Relaxed surfaces of VNa3Cd4S8 (P-4)

Miller indices refer to the conventional cell with roughly a = 6.0 Å, c = 11.9 Å. A slab's termination, or an adsorbate's site, needn't be the most stable one. Unless it was free, the lattice is the bulk crystal's, which may come from another functional.

A (001) slab (4 Cd, 3 Na, 8 S and 1 V atoms), relaxed in r2SCAN+rVV10 with the first 6 atoms held:
16
Lattice="5.9914 0 0 0 5.9914 0 0 0 25.376" pbc="T T F"
S 1.452 1.041 11.083
S 4.539 4.95 11.083
Na 0 2.996 12.357
Cd 2.996 0 13.022
S 4.537 1.566 14.07
S 1.454 4.426 14.07
Na 2.996 0 8.604
S 5.103 1.52 8.662
S 0.888 4.471 8.662
V 0 0 9.854
Na 2.996 2.996 10.006
Cd 0 0 15.495
Cd 2.996 2.996 15.538
S 1.639 1.339 16.965
S 4.353 4.653 16.965
Cd 0 2.996 17.137
